Relaxed structures: R-3m RbTmO2(0001) on Fm-3m KBr(110)

12 cells of RbTmO2(0001) on 4 of KBr(110), with [11-20] along [001]; the film is strained by +4.7% and −3.8% in the plane and −0.2% along its normal. The learned potential PET-MAD placed the film on the substrate, for up to three pairs of terminations. DFT then relaxed up to 6 Å on each side of the interface, with the rest of the substrate held and the rest of the film rigid, and the same atoms of each slab alone.

The interface (32 Br, 32 K, 72 O, 36 Rb and 36 Tm atoms), relaxed in r2SCAN+rVV10:
208
Lattice="0 6.5452 0 -18.5127 0 0 0 0 51.2" pbc="T T F"
K -16.205 3.267 6.748
K -11.577 3.267 6.748
K -6.949 3.267 6.748
K -2.32 3.267 6.748
Br -16.187 6.542 6.684
Br -11.559 6.542 6.684
Br -6.93 6.542 6.684
Br -2.302 6.542 6.684
K -18.507 0 8.919
K -13.879 0 8.919
K -9.251 0 8.919
K -4.623 0 8.919
Br -13.887 3.275 8.955
Br -9.259 3.275 8.955
Br -4.631 3.275 8.955
Br -0.003 3.275 8.955
Br -16.199 0 11.281
Br -11.57 0 11.281
Br -6.942 0 11.281
Br -2.314 0 11.281
K -16.199 3.273 11.281
K -11.57 3.273 11.281
K -6.942 3.273 11.281
K -2.314 3.273 11.281
K -13.884 0 13.595
K -9.256 0 13.595
K -4.628 0 13.595
K 0 0 13.595
Br -13.884 3.273 13.595
Br -9.256 3.273 13.595
Br -4.628 3.273 13.595
Br 0 3.273 13.595
Br -16.199 0 15.91
Br -11.57 0 15.91
Br -6.942 0 15.91
Br -2.314 0 15.91
K -16.199 3.273 15.91
K -11.57 3.273 15.91
K -6.942 3.273 15.91
K -2.314 3.273 15.91
K -13.884 0 18.224
K -9.256 0 18.224
K -4.628 0 18.224
K 0 0 18.224
Br -13.884 3.273 18.224
Br -9.256 3.273 18.224
Br -4.628 3.273 18.224
Br 0 3.273 18.224
Br -11.592 6.533 20.446
K -11.631 3.26 20.459
K -6.878 3.258 20.47
Br -6.919 6.53 20.459
K -16.302 3.286 20.697
K -2.231 3.284 20.715
Br -16.235 0.014 20.798
Br -2.3 0.012 20.836
Br -9.262 3.239 22.539
K -9.262 6.511 22.478
Br -13.834 3.268 22.759
Br -4.695 3.261 22.792
K -13.684 6.539 22.803
K -4.869 6.531 22.872
Br -0.001 3.321 23.102
K -18.506 0.053 23.489
Rb -15.394 1.64 25.596
Rb -9.23 1.626 25.645
Rb -3.057 1.643 25.596
Rb -15.446 4.841 25.59
Rb -2.987 4.834 25.585
Rb -9.227 4.853 25.644
O -1.917 6.514 27.349
O -17.249 1.6 27.446
O -14.3 3.24 27.383
O -8.122 3.239 27.406
O -1.946 3.238 27.386
O -14.282 6.512 27.356
O -8.105 6.513 27.396
O -11.075 1.603 27.482
O -4.903 1.603 27.46
O -17.256 4.878 27.458
O -11.074 4.876 27.481
O -4.894 4.877 27.451
Tm -13.132 1.603 28.439
Tm -6.952 1.603 28.448
Tm -0.786 1.603 28.436
Tm -13.133 4.877 28.432
Tm -6.948 4.877 28.442
Tm -0.785 4.876 28.444
Tm -16.27 3.239 28.603
Tm -10.101 3.24 28.627
Tm -3.921 3.241 28.601
Tm -16.265 6.513 28.593
Tm -10.095 6.512 28.619
Tm -3.918 6.511 28.587
O -18.328 3.238 29.618
O -12.17 3.24 29.623
O -5.981 3.241 29.622
O -18.327 6.513 29.616
O -12.169 6.512 29.621
O -5.975 6.511 29.617
O -15.198 1.601 29.67
O -9.024 1.602 29.692
O -2.845 1.599 29.666
O -15.199 4.878 29.669
O -9.023 4.878 29.69
O -2.845 4.881 29.668
Rb -17.232 1.603 31.744
Rb -11.061 1.603 31.744
Rb -4.891 1.603 31.744
Rb -14.147 3.239 31.744
Rb -7.976 3.239 31.744
Rb -1.805 3.239 31.744
Rb -17.232 4.876 31.744
Rb -11.061 4.876 31.744
Rb -4.891 4.876 31.744
Rb -14.147 6.512 31.744
Rb -7.976 6.512 31.744
Rb -1.805 6.512 31.744
O -13.14 1.604 33.85
O -6.97 1.604 33.85
O -0.799 1.604 33.85
O -16.226 3.24 33.85
O -10.055 3.24 33.85
O -3.884 3.24 33.85
O -13.14 4.877 33.85
O -6.97 4.877 33.85
O -0.799 4.877 33.85
O -16.226 6.513 33.85
O -10.055 6.513 33.85
O -3.884 6.513 33.85
Tm -15.175 1.603 34.969
Tm -9.004 1.603 34.969
Tm -2.833 1.603 34.969
Tm -18.261 3.24 34.969
Tm -12.09 3.24 34.969
Tm -5.919 3.24 34.969
Tm -15.175 4.876 34.969
Tm -9.004 4.876 34.969
Tm -2.833 4.876 34.969
Tm -18.261 6.513 34.969
Tm -12.09 6.513 34.969
Tm -5.919 6.513 34.969
O -17.21 1.604 36.089
O -11.039 1.604 36.089
O -4.868 1.604 36.089
O -14.124 3.24 36.089
O -7.953 3.24 36.089
O -1.783 3.24 36.089
O -17.21 4.876 36.089
O -11.039 4.876 36.089
O -4.868 4.876 36.089
O -14.124 6.513 36.089
O -7.953 6.513 36.089
O -1.783 6.513 36.089
Rb -13.118 1.603 38.193
Rb -6.947 1.603 38.193
Rb -0.777 1.603 38.193
Rb -16.204 3.239 38.193
Rb -10.033 3.239 38.193
Rb -3.862 3.239 38.193
Rb -13.118 4.876 38.193
Rb -6.947 4.876 38.193
Rb -0.777 4.876 38.193
Rb -16.204 6.512 38.193
Rb -10.033 6.512 38.193
Rb -3.862 6.512 38.193
O -15.154 1.603 40.241
O -8.983 1.603 40.241
O -2.812 1.603 40.241
O -15.154 4.875 40.241
O -8.983 4.875 40.241
O -2.812 4.875 40.241
O -18.175 3.24 40.293
O -12.004 3.24 40.293
O -5.833 3.24 40.293
O -18.175 6.512 40.293
O -12.004 6.512 40.293
O -5.833 6.512 40.293
Tm -14.068 3.238 41.371
Tm -7.897 3.238 41.371
Tm -1.726 3.238 41.371
Tm -14.068 6.511 41.371
Tm -7.897 6.511 41.371
Tm -1.726 6.511 41.371
Tm -17.19 1.603 41.543
Tm -11.019 1.603 41.543
Tm -4.848 1.603 41.543
Tm -17.19 4.876 41.543
Tm -11.019 4.876 41.543
Tm -4.848 4.876 41.543
O -13.077 1.603 42.54
O -6.906 1.603 42.54
O -0.735 1.603 42.54
O -13.077 4.875 42.54
O -6.906 4.875 42.54
O -0.735 4.875 42.54
O -16.033 3.24 42.632
O -9.862 3.24 42.632
O -3.691 3.24 42.632
O -16.033 6.512 42.632
O -9.862 6.512 42.632
O -3.691 6.512 42.632
Rb -14.905 1.604 44.471
Rb -8.734 1.604 44.471
Rb -2.563 1.604 44.471
Rb -14.905 4.876 44.471
Rb -8.734 4.876 44.471
Rb -2.563 4.876 44.471

The strained slab of R-3m RbTmO2(0001) alone (72 O, 36 Rb and 36 Tm atoms), relaxed in r2SCAN+rVV10:
144
Lattice="0 6.5452 0 -18.5127 0 0 0 0 33.6" pbc="T T F"
Rb -15.373 1.602 7.433
Rb -9.223 1.602 7.433
Rb -3.051 1.601 7.433
Rb -15.393 4.876 7.433
Rb -9.199 4.875 7.432
Rb -3.031 4.875 7.433
O -14.266 3.24 9.203
O -8.095 3.239 9.203
O -1.925 3.239 9.203
O -14.266 6.512 9.203
O -8.095 6.513 9.203
O -1.925 6.512 9.203
O -17.219 1.603 9.292
O -11.052 1.603 9.295
O -4.88 1.603 9.294
O -17.222 4.876 9.295
O -11.048 4.876 9.291
O -4.878 4.876 9.292
Tm -13.108 1.603 10.27
Tm -6.938 1.603 10.268
Tm -0.766 1.603 10.266
Tm -13.108 4.876 10.266
Tm -6.936 4.876 10.268
Tm -0.766 4.876 10.27
Tm -16.244 3.239 10.435
Tm -10.073 3.24 10.435
Tm -3.902 3.24 10.435
Tm -16.244 6.512 10.435
Tm -10.073 6.512 10.435
Tm -3.902 6.512 10.435
O -18.309 3.239 11.447
O -12.138 3.24 11.447
O -5.967 3.24 11.447
O -18.309 6.513 11.447
O -12.138 6.512 11.447
O -5.968 6.512 11.447
O -15.168 1.603 11.507
O -8.996 1.603 11.506
O -2.826 1.603 11.506
O -15.167 4.876 11.506
O -8.996 4.876 11.506
O -2.825 4.876 11.507
Rb -17.198 1.602 13.578
Rb -11.027 1.602 13.578
Rb -4.856 1.602 13.578
Rb -14.113 3.238 13.578
Rb -7.942 3.238 13.578
Rb -1.771 3.238 13.578
Rb -17.198 4.875 13.578
Rb -11.027 4.875 13.578
Rb -4.856 4.875 13.578
Rb -14.113 6.511 13.578
Rb -7.942 6.511 13.578
Rb -1.771 6.511 13.578
O -13.106 1.603 15.684
O -6.935 1.603 15.684
O -0.764 1.603 15.684
O -16.192 3.239 15.684
O -10.021 3.239 15.684
O -3.85 3.239 15.684
O -13.106 4.876 15.684
O -6.935 4.876 15.684
O -0.764 4.876 15.684
O -16.192 6.512 15.684
O -10.021 6.512 15.684
O -3.85 6.512 15.684
Tm -15.141 1.603 16.803
Tm -8.97 1.603 16.803
Tm -2.799 1.603 16.803
Tm -18.226 3.239 16.803
Tm -12.056 3.239 16.803
Tm -5.885 3.239 16.803
Tm -15.141 4.875 16.803
Tm -8.97 4.875 16.803
Tm -2.799 4.875 16.803
Tm -18.226 6.512 16.803
Tm -12.056 6.512 16.803
Tm -5.885 6.512 16.803
O -17.176 1.603 17.923
O -11.005 1.603 17.923
O -4.834 1.603 17.923
O -14.09 3.239 17.923
O -7.919 3.239 17.923
O -1.748 3.239 17.923
O -17.176 4.875 17.923
O -11.005 4.875 17.923
O -4.834 4.875 17.923
O -14.09 6.512 17.923
O -7.919 6.512 17.923
O -1.748 6.512 17.923
Rb -13.084 1.602 20.028
Rb -6.913 1.602 20.028
Rb -0.742 1.602 20.028
Rb -16.169 3.238 20.028
Rb -9.999 3.238 20.028
Rb -3.828 3.238 20.028
Rb -13.084 4.875 20.028
Rb -6.913 4.875 20.028
Rb -0.742 4.875 20.028
Rb -16.169 6.511 20.028
Rb -9.999 6.511 20.028
Rb -3.828 6.511 20.028
O -15.12 1.602 22.075
O -8.949 1.602 22.075
O -2.778 1.602 22.075
O -18.14 3.239 22.127
O -11.97 3.239 22.127
O -5.799 3.239 22.127
O -15.12 4.875 22.075
O -8.949 4.875 22.075
O -2.778 4.875 22.075
O -18.14 6.511 22.127
O -11.97 6.511 22.127
O -5.799 6.511 22.127
Tm -14.033 3.238 23.206
Tm -7.862 3.238 23.206
Tm -1.692 3.238 23.206
Tm -14.033 6.51 23.206
Tm -7.862 6.51 23.206
Tm -1.692 6.51 23.206
Tm -17.156 1.602 23.377
Tm -10.985 1.602 23.377
Tm -4.814 1.602 23.377
Tm -17.156 4.875 23.377
Tm -10.985 4.875 23.377
Tm -4.814 4.875 23.377
O -13.043 1.602 24.374
O -6.872 1.602 24.374
O -0.701 1.602 24.374
O -13.043 4.875 24.374
O -6.872 4.875 24.374
O -0.701 4.875 24.374
O -15.999 3.239 24.466
O -9.828 3.239 24.466
O -3.657 3.239 24.466
O -15.999 6.511 24.466
O -9.828 6.511 24.466
O -3.657 6.511 24.466
Rb -14.871 1.603 26.305
Rb -8.7 1.603 26.305
Rb -2.529 1.603 26.305
Rb -14.871 4.875 26.305
Rb -8.7 4.875 26.305
Rb -2.529 4.875 26.305
